Relaxed structures from a DFT study of interstitial H near the interface of Si3N4 on Si(001)

They can include metastable forms and reference structures, such as a clean host or a free molecule. Learned potentials proposed many of the starting structures, and made any amorphous part.

A periodic cell (H19N72Si163, net moment 1 μB), relaxed in r2SCAN:
254
Lattice="11.5491 0 0 0 11.5491 0 0.5542 0.4135 28.1478" pbc="T T T"
N 6.859 3.529 0.027
Si 6.559 8.949 0.04
N 11.401 5.024 0.091
N 6.554 10.637 0.119
H 0.108 5.988 0.272
N 4.036 3.93 0.465
N 4.156 0.222 0.57
Si 9.712 0.456 0.796
Si 9.921 4.556 0.978
Si 9.715 8.467 0.971
Si 2.478 3.457 1.145
Si 5.639 3.797 1.214
Si 2.548 11.518 1.236
Si 2.813 7.723 1.327
Si 5.645 11.414 1.41
Si 5.209 7.832 1.544
Si 9.965 2.367 2.218
Si 2.124 5.662 2.345
Si 9.768 6.388 2.376
Si 5.884 5.807 2.508
Si 9.629 10.205 2.484
Si 5.991 1.916 2.577
Si 2.163 9.636 2.576
Si 2.265 1.803 2.706
Si 5.716 9.677 2.928
Si 8.034 2.16 3.726
Si 0.183 6.054 3.702
Si 0.199 2.146 3.789
Si 7.872 6.049 3.772
Si 0.098 9.882 3.768
Si 3.965 5.77 3.888
Si 7.823 9.847 3.954
Si 4.145 1.928 4.056
Si 3.84 9.733 4.219
Si 0.181 4.107 5.112
Si 7.928 4.078 5.118
Si 0.166 7.925 5.143
Si 0.163 0.222 5.196
Si 7.892 0.269 5.228
Si 7.851 7.885 5.243
Si 4.047 3.925 5.302
Si 3.949 7.699 5.319
Si 4.004 0.12 5.495
Si 9.827 4.058 6.519
Si 9.808 0.178 6.604
Si 2.063 4.029 6.564
Si 6.019 4.03 6.563
Si 2.021 7.846 6.614
Si 5.929 7.838 6.602
Si 9.808 7.859 6.555
Si 2.012 0.201 6.69
Si 6.011 0.185 6.688
Si 9.811 2.15 7.92
Si 9.812 5.948 7.939
Si 5.977 2.146 7.984
Si 2.039 2.152 7.987
Si 2.056 5.931 7.96
Si 5.967 5.931 7.961
Si 2.068 9.766 7.977
Si 5.972 9.755 7.978
Si 9.806 9.767 7.955
Si 7.909 2.149 9.322
Si 4.007 2.154 9.298
Si 7.886 5.948 9.314
Si 11.714 5.931 9.337
Si 4.009 5.956 9.29
Si 7.885 9.738 9.345
Si 4.019 9.774 9.309
Si 11.687 2.15 9.351
Si 11.718 9.744 9.354
Si 4.018 0.184 10.598
Si 7.894 0.182 10.61
Si 11.718 0.175 10.627
Si 3.999 4.07 10.685
Si 7.881 4.068 10.718
Si 11.719 4.062 10.743
Si 4.015 7.847 10.704
Si 7.874 7.817 10.744
Si 11.731 7.815 10.746
Si 5.951 0.221 11.927
Si 2.105 0.204 11.961
Si 5.915 4.083 12.048
Si 9.805 11.671 11.972
Si 2.112 4.081 12.101
Si 9.801 4.077 12.09
Si 2.119 7.831 12.127
Si 5.92 7.827 12.104
Si 9.803 7.78 12.108
Si 5.886 2.123 13.32
Si 9.815 2.064 13.263
Si 2.074 9.857 13.335
Si 5.981 9.868 13.282
Si 2.15 2.103 13.355
Si 9.809 9.755 13.355
Si 2.141 5.932 13.609
Si 5.88 5.911 13.565
Si 9.81 5.919 13.597
Si 7.866 2.019 14.527
Si 11.738 2.026 14.6
Si 4.048 10.006 14.575
Si 7.876 9.729 14.674
Si 11.719 9.782 14.731
Si 4.026 2.203 14.797
Si 7.816 5.842 14.915
Si 11.767 5.929 15.001
Si 4.025 5.925 15.125
Si 7.906 11.712 15.909
Si 4.113 8.219 15.989
Si 11.6 11.736 16.001
Si 4.077 0.278 16.099
Si 7.878 3.742 16.072
Si 11.727 3.79 16.103
Si 7.77 7.857 16.144
Si 11.84 7.987 16.262
Si 4.001 3.804 16.584
H 9.598 9.785 17.141
Si 9.704 0.691 17.295
Si 9.805 3.159 17.284
Si 9.733 8.297 17.31
Si 2.355 8.701 17.413
Si 6.096 11.704 17.354
Si 5.911 8.53 17.463
Si 6.189 3.217 17.638
Si 1.809 3.289 17.738
Si 2.762 0.303 18.056
N 6.094 10.137 18.158
N 2.114 10.241 18.302
N 6.325 1.553 18.436
N 1.648 1.643 18.517
N 2.76 7.436 18.557
N 5.651 7.389 18.749
H 6.384 6.688 18.832
N 9.809 4.005 18.872
N 6.66 4.338 18.94
N 1.34 4.519 18.94
H 11.575 7.157 18.907
H 6.796 10.095 18.907
H 3.837 0.45 19.078
N 4.024 5.1 19.43
Si 4.174 6.836 19.41
N 11.114 9.877 19.438
Si 9.918 11.149 19.402
Si 1.345 7.317 19.548
Si 9.804 8.706 19.614
Si 8.232 4.068 19.671
Si 11.334 4.253 19.761
Si 1.214 10.129 19.813
Si 0.765 1.367 20.062
N 8.736 10.074 20.123
N 10.656 0.864 20.231
Si 6.427 1.68 20.202
Si 5.377 4.3 20.179
Si 2.479 4.884 20.259
H 10.032 1.641 20.424
N 7.831 2.618 20.611
N 1.593 8.712 20.575
N 5.114 2.7 20.683
N 0.489 2.925 20.661
N 1.749 6.317 20.821
N 1.571 11.524 20.816
H 4.01 10.286 20.857
N 9.289 7.757 20.99
H 6.124 8.654 21.044
N 8.394 5.047 21.088
N 4.154 7.17 21.187
N 10.952 5.071 21.273
N 5.998 0.556 21.494
Si 2.572 7.714 21.536
H 6.525 5.787 21.603
Si 8.345 9.213 21.603
N 5.785 5.098 21.66
Si 9.595 6.149 21.686
N 6.619 9.211 21.74
N 3.1 4.365 21.808
N 3.988 10.394 21.874
Si 11.245 3.491 22.048
Si 8.298 3.586 21.994
Si 4.888 1.791 22.14
Si 4.289 5.699 22.21
Si 2.654 11.468 22.23
N 3.171 1.571 22.349
Si 5.7 10.569 22.286
N 9.783 2.775 22.383
H 11.596 8.745 22.474
Si 2.507 3.102 22.831
H 11.028 11.559 22.8
N 11.308 7.964 23.053
N 2.413 8.071 23.122
N 0.822 3.038 23.215
N 8.966 9.536 23.232
N 9.287 6.413 23.42
N 7.989 3.804 23.708
N 5.44 2.028 23.804
Si 9.818 8.08 23.832
N 2.101 10.833 23.807
N 10.894 11.517 23.81
N 8.223 0.939 23.854
Si 9.104 2.41 23.904
N 4.221 5.94 23.915
Si 1.105 7.424 23.938
N 6.051 10.819 23.997
N 1.359 5.781 24.091
H 4.44 7.92 24.236
Si 9.23 11.076 24.177
Si 2.67 9.241 24.321
Si 6.588 0.878 24.436
N 3.082 3.521 24.371
H 0.596 5.266 24.522
Si 8.39 5.321 24.479
Si 2.827 5.195 24.743
N 4.305 8.817 24.693
Si 11.985 2.739 24.838
Si 0.801 11.534 24.773
N 7.042 6.296 24.886
Si 5.496 5.633 25.018
N 10.277 2.505 25.072
Si 4.468 2.789 25.061
N 1.407 8.428 25.333
Si 5.561 9.766 25.283
N 1.295 1.481 25.531
N 10.098 8.392 25.556
N 5.24 4.131 25.789
N 11.947 4.078 25.902
N 8.811 10.833 25.854
N 9.114 4.88 26.011
N 11.89 10.71 26.147
N 6.577 1.005 26.182
N 3.926 1.725 26.309
Si 10.306 3.718 26.25
N 6.984 8.836 26.281
Si 11.664 9.032 26.265
Si 6.768 7.071 26.444
Si 8.821 9.221 26.354
N 2.814 5.33 26.484
N 4.752 10.574 26.52
N 5.193 6.512 26.57
Si 2.308 1.712 26.937
Si 5.038 0.63 26.997
H 4.036 10.035 26.988
Si 8.002 11.936 27.027
Si 4.442 5.054 27.069
Si 1.416 4.57 27.158
H 10.263 3.255 27.635
Si 8.583 5.081 27.68
N 7.791 6.581 27.689
Si 11.998 11.074 27.825
N 9.034 1.326 27.898
N 2.057 3.176 27.937
H 2.985 8.318 28.044
N 11.603 9.245 28.032
N 2.039 11.88 27.993
H 7.752 2.975 28.119
H 8.384 7.31 28.075
N 8.841 9 28.065

A periodic cell (H19N72Si163, net moment 1 μB), relaxed in r2SCAN:
254
Lattice="11.5491 0 0 0 11.5491 0 0.5542 0.4135 28.1478" pbc="T T T"
N 6.855 3.533 0.019
N 11.395 5.028 0.077
Si 6.569 8.951 0.064
N 6.555 10.639 0.12
H 0.122 5.98 0.287
N 4.037 3.937 0.463
N 4.157 0.218 0.571
Si 9.718 0.456 0.808
Si 9.924 4.556 0.984
Si 9.722 8.463 0.979
Si 2.477 3.467 1.151
Si 5.642 3.801 1.217
Si 2.547 11.52 1.244
Si 2.814 7.729 1.325
Si 5.646 11.417 1.42
Si 5.208 7.83 1.548
Si 9.969 2.37 2.222
Si 2.125 5.669 2.345
Si 9.77 6.39 2.377
Si 5.887 5.807 2.512
Si 9.633 10.204 2.485
Si 5.991 1.921 2.579
Si 2.162 9.637 2.577
Si 2.264 1.808 2.704
Si 5.718 9.676 2.93
Si 8.035 2.165 3.724
Si 0.184 6.057 3.703
Si 0.2 2.149 3.792
Si 7.873 6.051 3.774
Si 0.1 9.884 3.77
Si 3.965 5.774 3.888
Si 7.825 9.849 3.953
Si 4.143 1.934 4.054
Si 3.84 9.733 4.219
Si 0.183 4.11 5.113
Si 7.929 4.08 5.12
Si 0.167 7.927 5.146
Si 0.163 0.224 5.197
Si 7.891 0.273 5.224
Si 7.852 7.888 5.244
Si 4.045 3.929 5.303
Si 3.946 7.7 5.322
Si 4.003 0.123 5.489
Si 9.829 4.06 6.518
Si 9.805 0.181 6.599
Si 2.062 4.031 6.567
Si 6.019 4.034 6.562
Si 2.019 7.845 6.618
Si 5.928 7.84 6.601
Si 9.808 7.861 6.554
Si 2.012 0.2 6.688
Si 6.009 0.188 6.682
Si 9.812 2.151 7.913
Si 9.811 5.951 7.935
Si 9.8 9.773 7.946
Si 5.975 2.148 7.978
Si 2.041 2.151 7.984
Si 2.053 5.931 7.962
Si 5.966 5.933 7.96
Si 2.064 9.768 7.974
Si 5.967 9.759 7.971
Si 11.687 2.15 9.346
Si 4.008 2.153 9.296
Si 7.91 2.152 9.312
Si 11.708 5.935 9.336
Si 4.007 5.956 9.289
Si 7.886 5.95 9.311
Si 7.879 9.741 9.335
Si 11.709 9.749 9.346
Si 4.014 9.774 9.306
Si 4.015 0.184 10.597
Si 7.889 0.184 10.599
Si 11.714 0.176 10.626
Si 3.998 4.068 10.682
Si 7.88 4.066 10.713
Si 11.715 4.061 10.738
Si 4.01 7.846 10.7
Si 7.867 7.822 10.738
Si 11.722 7.825 10.74
Si 5.95 0.221 11.918
Si 2.101 0.205 11.959
Si 5.916 4.085 12.039
Si 9.796 11.672 11.962
Si 2.107 4.083 12.092
Si 9.797 4.073 12.085
Si 2.109 7.835 12.113
Si 5.914 7.827 12.097
Si 9.794 7.787 12.101
Si 5.881 2.126 13.306
Si 9.806 2.06 13.26
Si 2.074 9.855 13.329
Si 5.979 9.866 13.271
Si 2.141 2.107 13.351
Si 9.799 9.76 13.351
Si 2.13 5.939 13.59
Si 5.877 5.911 13.555
Si 9.803 5.922 13.583
Si 7.855 2.017 14.521
Si 11.722 2.026 14.595
Si 4.05 10.018 14.568
Si 7.864 9.733 14.671
Si 11.712 9.784 14.717
Si 4.024 2.191 14.784
Si 7.81 5.85 14.912
Si 11.756 5.93 14.987
Si 4.014 5.933 15.105
Si 7.856 11.714 15.914
Si 4.117 8.217 15.971
Si 11.649 11.73 16.026
Si 4.011 0.281 16.117
Si 7.876 3.747 16.06
Si 11.709 3.796 16.097
Si 7.768 7.865 16.146
Si 11.839 7.981 16.247
Si 3.992 3.813 16.549
H 9.6 9.792 17.171
Si 9.682 0.675 17.281
Si 9.791 3.139 17.279
Si 9.737 8.299 17.304
Si 2.353 8.687 17.39
Si 6.029 11.685 17.36
Si 2.004 11.789 17.399
Si 5.904 8.53 17.455
Si 6.171 3.223 17.593
Si 1.808 3.32 17.716
N 6.072 10.132 18.182
N 2.12 10.252 18.272
N 6.275 1.533 18.455
N 1.666 1.649 18.503
N 2.768 7.444 18.559
N 5.655 7.395 18.758
N 9.791 3.975 18.889
N 6.657 4.343 18.916
N 1.329 4.533 18.939
H 6.411 6.726 18.865
H 11.578 7.197 18.927
H 6.836 10.094 18.869
N 4.007 5.105 19.422
Si 4.176 6.848 19.401
Si 9.935 11.148 19.388
N 11.14 9.883 19.455
Si 1.355 7.35 19.552
Si 9.828 8.705 19.608
Si 8.221 4.084 19.67
Si 11.326 4.244 19.755
Si 1.253 10.149 19.794
Si 0.786 1.366 20.045
H 4.184 2.33 20.123
Si 5.386 4.355 20.117
N 8.754 10.076 20.121
N 10.677 0.861 20.225
Si 6.449 1.629 20.18
Si 2.451 4.907 20.257
H 10.066 1.652 20.388
N 5.018 2.674 20.606
N 7.727 2.664 20.649
N 1.653 8.743 20.569
N 0.503 2.923 20.654
N 1.743 6.341 20.829
N 1.599 11.538 20.814
H 4.016 10.239 20.869
N 9.305 7.76 20.989
H 6.16 8.702 20.993
N 8.384 5.059 21.092
N 4.168 7.144 21.19
N 10.948 5.063 21.268
N 5.979 0.575 21.502
Si 2.594 7.721 21.541
Si 8.37 9.218 21.599
N 5.766 5.014 21.654
H 6.558 5.647 21.656
Si 9.604 6.156 21.687
N 6.637 9.224 21.728
N 3.085 4.35 21.788
N 4.003 10.392 21.879
Si 11.244 3.48 22.038
Si 8.291 3.604 22.009
Si 4.898 1.75 22.23
Si 4.285 5.674 22.204
Si 2.653 11.452 22.23
N 3.189 1.568 22.342
Si 5.709 10.552 22.304
N 9.77 2.771 22.359
H 11.605 8.762 22.491
Si 2.499 3.103 22.832
H 11.037 11.56 22.798
N 11.318 7.968 23.051
N 2.428 8.073 23.126
N 0.819 3.024 23.209
N 8.976 9.536 23.232
N 9.298 6.413 23.421
N 7.994 3.809 23.714
N 8.231 0.936 23.848
N 5.464 2.037 23.829
Si 9.829 8.082 23.836
N 2.112 10.833 23.809
N 10.904 11.519 23.808
Si 9.11 2.409 23.896
N 4.23 5.926 23.903
Si 1.115 7.425 23.937
N 6.059 10.822 24.002
N 1.367 5.779 24.079
H 4.458 7.922 24.222
Si 9.243 11.073 24.181
Si 2.682 9.238 24.331
N 3.092 3.518 24.362
Si 6.613 0.868 24.464
H 0.607 5.267 24.521
Si 8.4 5.328 24.489
Si 2.832 5.196 24.743
N 4.322 8.816 24.683
Si 11.986 2.735 24.839
Si 0.808 11.534 24.778
N 7.046 6.297 24.881
Si 5.5 5.638 25.021
N 10.28 2.512 25.061
Si 4.467 2.797 25.087
N 1.415 8.426 25.332
Si 5.575 9.758 25.296
N 1.304 1.482 25.526
N 10.105 8.395 25.556
N 5.242 4.137 25.793
N 11.952 4.08 25.892
N 8.813 10.834 25.852
N 9.121 4.883 26.012
N 11.898 10.709 26.148
N 6.585 1.006 26.192
Si 10.311 3.72 26.25
N 3.93 1.72 26.309
N 6.989 8.838 26.27
Si 11.672 9.031 26.272
Si 6.772 7.078 26.443
Si 8.823 9.221 26.358
N 2.817 5.334 26.477
N 4.748 10.576 26.511
N 5.194 6.52 26.561
Si 2.309 1.712 26.945
Si 5.042 0.625 27.008
H 4.063 10.023 27.011
Si 8.013 11.934 27.041
Si 4.443 5.066 27.076
Si 1.417 4.572 27.157
H 10.27 3.244 27.627
Si 8.588 5.081 27.687
N 7.799 6.583 27.679
Si 12.002 11.074 27.832
N 9.05 1.327 27.895
N 2.063 3.18 27.928
H 2.991 8.329 28.039
N 11.607 9.243 28.031
N 2.043 11.879 27.991
H 7.75 2.979 28.119
H 8.383 7.313 28.079
N 8.847 9.002 28.064

A periodic cell (H19N72Si163, charge -1), relaxed in r2SCAN:
254
Lattice="11.5491 0 0 0 11.5491 0 0.5542 0.4135 28.1478" pbc="T T T"
N 6.859 3.525 0.047
N 11.395 5.05 0.105
Si 6.587 8.933 0.063
N 6.617 10.61 0.207
H 0.071 6.026 0.259
N 4.027 3.98 0.494
N 4.176 0.179 0.61
Si 9.733 0.453 0.833
Si 9.921 4.559 0.988
Si 9.733 8.458 0.996
Si 2.474 3.479 1.162
Si 5.633 3.8 1.222
Si 2.567 11.514 1.265
Si 2.825 7.726 1.351
Si 5.662 11.39 1.447
Si 5.223 7.829 1.567
Si 9.981 2.372 2.236
Si 2.122 5.669 2.366
Si 9.774 6.383 2.4
Si 5.89 5.802 2.527
Si 9.638 10.197 2.51
Si 5.996 1.913 2.586
Si 2.169 9.635 2.604
Si 2.283 1.813 2.718
Si 5.723 9.662 2.966
Si 8.041 2.163 3.735
Si 0.186 6.054 3.725
Si 0.215 2.149 3.804
Si 7.877 6.047 3.792
Si 0.104 9.877 3.791
Si 3.97 5.769 3.904
Si 7.833 9.84 3.98
Si 4.157 1.931 4.072
Si 3.844 9.728 4.248
Si 0.191 4.106 5.13
Si 7.936 4.075 5.134
Si 0.173 0.224 5.21
Si 7.9 0.27 5.24
Si 0.172 7.923 5.165
Si 4.055 3.925 5.318
Si 3.955 7.693 5.339
Si 7.86 7.88 5.266
Si 4.013 0.122 5.51
Si 9.835 4.057 6.534
Si 9.816 0.18 6.616
Si 2.072 4.028 6.579
Si 6.028 4.03 6.578
Si 2.028 7.842 6.631
Si 5.936 7.835 6.619
Si 9.816 7.856 6.576
Si 2.021 0.202 6.703
Si 6.02 0.186 6.701
Si 9.819 2.15 7.934
Si 5.984 2.146 7.997
Si 2.047 2.152 8
Si 2.065 5.928 7.973
Si 5.976 5.929 7.977
Si 9.822 5.946 7.957
Si 2.078 9.766 7.986
Si 5.98 9.755 7.99
Si 9.814 9.768 7.967
Si 4.014 2.154 9.31
Si 7.916 2.15 9.333
Si 7.895 5.947 9.329
Si 11.726 5.929 9.35
Si 4.015 5.955 9.301
Si 4.027 9.774 9.32
Si 11.697 2.151 9.363
Si 7.892 9.739 9.354
Si 11.729 9.745 9.361
Si 4.024 0.184 10.61
Si 7.899 0.182 10.616
Si 11.73 0.173 10.635
Si 4.004 4.07 10.695
Si 7.888 4.066 10.732
Si 4.023 7.846 10.71
Si 11.731 4.062 10.755
Si 7.882 7.819 10.755
Si 11.748 7.816 10.753
Si 5.957 0.222 11.935
Si 2.113 0.204 11.974
Si 9.813 11.668 11.97
Si 2.122 4.081 12.116
Si 5.918 4.085 12.057
Si 9.812 4.074 12.097
Si 2.133 7.833 12.14
Si 5.923 7.829 12.112
Si 9.819 7.78 12.105
Si 5.888 2.126 13.324
Si 9.83 2.059 13.262
Si 9.818 9.75 13.349
Si 5.979 9.87 13.289
Si 2.159 2.103 13.37
Si 2.089 9.858 13.351
Si 2.156 5.933 13.622
Si 5.884 5.914 13.571
Si 9.824 5.923 13.594
Si 7.877 2.026 14.509
Si 11.739 2.022 14.606
Si 4.059 10.036 14.602
Si 7.884 9.718 14.659
Si 11.716 9.778 14.726
Si 4.035 2.192 14.811
Si 7.83 5.855 14.904
Si 11.775 5.923 15.004
Si 4.037 5.926 15.144
Si 7.891 11.707 15.87
Si 7.913 3.759 16.04
Si 4.118 8.232 15.998
Si 11.656 11.724 16.034
Si 11.738 3.786 16.114
Si 7.773 7.86 16.145
Si 4.033 0.294 16.17
Si 11.835 7.98 16.262
Si 4.023 3.793 16.604
H 9.595 9.774 17.146
Si 9.686 0.676 17.278
Si 9.811 3.162 17.293
Si 9.73 8.287 17.324
Si 2.346 8.695 17.418
Si 6.109 11.719 17.355
Si 1.991 11.785 17.439
Si 5.92 8.553 17.47
Si 6.255 3.229 17.606
Si 1.811 3.287 17.764
N 6.129 10.157 18.152
N 2.078 10.245 18.293
N 6.502 1.568 18.36
N 1.589 1.623 18.514
N 2.764 7.456 18.565
N 5.658 7.435 18.771
N 9.816 4.021 18.875
N 6.708 4.387 18.886
H 6.412 6.767 18.905
H 11.589 7.169 18.911
H 6.816 10.12 18.915
N 1.342 4.511 18.958
N 4.01 5.148 19.379
Si 4.181 6.868 19.421
N 11.095 9.866 19.439
Si 9.89 11.135 19.396
Si 1.353 7.328 19.561
Si 9.786 8.7 19.636
Si 8.245 4.126 19.678
Si 11.335 4.246 19.783
Si 1.195 10.124 19.822
H 3.702 0.597 19.876
Si 0.723 1.341 20.083
Si 6.514 1.727 20.14
Si 5.362 4.307 20.061
N 8.715 10.064 20.127
N 10.604 0.866 20.218
N 5.053 2.683 20.287
Si 2.492 4.898 20.255
H 9.986 1.651 20.39
N 7.829 2.686 20.626
N 1.624 8.718 20.58
N 0.469 2.906 20.661
N 1.749 6.319 20.829
N 1.462 11.48 20.873
Si 4.317 1.339 20.991
N 9.296 7.771 21.022
H 6.161 8.792 20.983
H 3.92 10.112 20.972
N 8.406 5.085 21.107
N 5.905 0.524 21.226
N 4.161 7.157 21.2
N 10.963 5.068 21.292
H 6.566 5.67 21.543
N 5.78 5.031 21.575
Si 2.579 7.697 21.557
Si 8.336 9.233 21.64
Si 9.618 6.164 21.717
N 3.129 4.344 21.775
N 6.611 9.264 21.767
N 3.966 10.455 21.93
Si 8.3 3.619 22.02
Si 11.262 3.476 22.068
N 3.1 1.549 22.207
Si 4.326 5.652 22.194
Si 5.704 10.671 22.273
Si 2.561 11.444 22.281
N 9.783 2.782 22.39
H 11.619 8.771 22.515
Si 2.588 3.078 22.827
H 11.038 11.546 22.851
N 11.33 7.978 23.075
N 2.425 8.102 23.133
N 0.868 3.034 23.213
N 8.977 9.549 23.262
N 9.309 6.433 23.449
N 8.019 3.841 23.724
N 8.228 0.958 23.904
Si 9.109 2.422 23.92
N 4.248 5.916 23.895
Si 9.839 8.098 23.856
N 2.079 10.851 23.863
N 10.893 11.521 23.859
N 5.492 2.075 23.958
Si 1.13 7.433 23.959
N 6.09 10.864 23.983
N 1.396 5.79 24.075
H 4.487 7.984 24.179
Si 9.22 11.101 24.221
Si 2.689 9.256 24.347
N 3.092 3.496 24.393
Si 6.556 0.958 24.489
H 0.623 5.268 24.475
Si 8.401 5.343 24.503
Si 2.852 5.169 24.742
N 4.329 8.845 24.693
Si 12.025 2.766 24.841
Si 0.786 11.557 24.832
N 7.049 6.312 24.909
Si 5.497 5.648 25.039
N 10.308 2.537 25.065
Si 4.528 2.782 25.085
Si 5.581 9.823 25.259
N 1.43 8.434 25.357
N 1.292 1.499 25.581
N 10.126 8.394 25.581
N 5.212 4.181 25.842
N 11.962 4.112 25.902
N 8.849 10.835 25.904
N 9.124 4.894 26.035
Si 10.327 3.736 26.25
N 11.905 10.711 26.198
N 6.61 0.95 26.27
N 7.014 8.852 26.309
Si 11.686 9.032 26.295
N 3.936 1.773 26.404
Si 8.845 9.22 26.38
N 2.807 5.36 26.491
Si 6.767 7.093 26.459
N 4.759 10.589 26.52
N 5.183 6.566 26.581
Si 5.044 0.642 27.024
Si 2.321 1.738 26.98
H 4.038 10.032 26.959
Si 4.432 5.106 27.089
Si 8.023 11.918 27.084
Si 1.417 4.602 27.167
H 10.285 3.267 27.636
Si 8.577 5.08 27.693
N 7.777 6.576 27.713
N 9.06 1.326 27.939
Si 12.019 11.071 27.871
N 2.036 3.211 27.974
N 2.045 11.896 28.037
H 7.746 2.969 28.133
H 8.389 7.299 28.085
H 2.995 8.324 28.071
N 8.87 8.971 28.089
N 11.631 9.233 28.069
